Crystal record: Y2Cu4Bi5 (I4/mmm)

This crystal was built from Y2Cu4Sb5 (I4/mmm; itself a constructed crystal) by replacing Sb by Bi.

Structure relaxed by r2SCAN in our DFT code. Relaxed separately: the hybrid HSE06 (our DFT code), PBEsol (our DFT code) and the machine-learned potential PET-OMAD-S.

Computing times, on virtual CPUs of a shared AMD EPYC server
Method | k-points | One run
r2SCAN (our DFT code) | 8×8×8 | 2.7 min on 1 CPU
r2SCAN (VASP) | 8×8×8 | not given
PBEsol (our DFT code) | 8×8×8 | 94 s on 1 CPU
TASK (VASP) | 8×8×8 | not given
r2SCAN+rVV10 (our DFT code) | 8×8×8 | 40 s on 2 CPUs
HSE06 (our DFT code) | 8×8×8 | 52 s on 16 CPUs
PET-OMAD-S | n/a | under 1 s on 1 CPU
One run is the wall time to compute the 11-atom cell from scratch, at fixed geometry with those k-points, plus any analysis of its bands, orbitals and charges, which differs between methods.

A machine-learned potential finds that this structure, once disturbed, distorts and gains at least 25 meV per atom. HSE06 tends to make a metal's bands too wide and its moments too large, so a GGA is often nearer to measurement. The density of states is a broadened average over interpolated bands, and can be 20% or more from the value at the Fermi level itself.

The crystal is tetragonal, I4/mmm (No. 139), with a = 4.507 Å, c = 25.322 Å. Its sites are Cu 8g (0, 1/2, 0.0582); Y 4e (0, 0, 0.1493); Bi 2a (0, 0, 0), 4d (0, 1/2, 1/4), 4e (0, 0, 0.3808).

Method | Formation energy (eV/atom) | Volume per atom (Å³) | Density of states within 0.4 eV of E_F (states/eV per atom) | Highest phonon at Γ (cm⁻¹)
r2SCAN | −0.237 | 23.38 | 0.32 | n/a
HSE06 | −0.334 | 23.40 | 0.29 | n/a
PBEsol | −0.225 | 22.60 | 0.34 | 169
PET-OMAD-S | −0.243 | 22.49 | n/a | 172

It has no band gap in r2SCAN. It has none in HSE06 either.

At 0 K, PBEsol finds it unstable, with imaginary vibration at the zone centre (down to 48i cm⁻¹).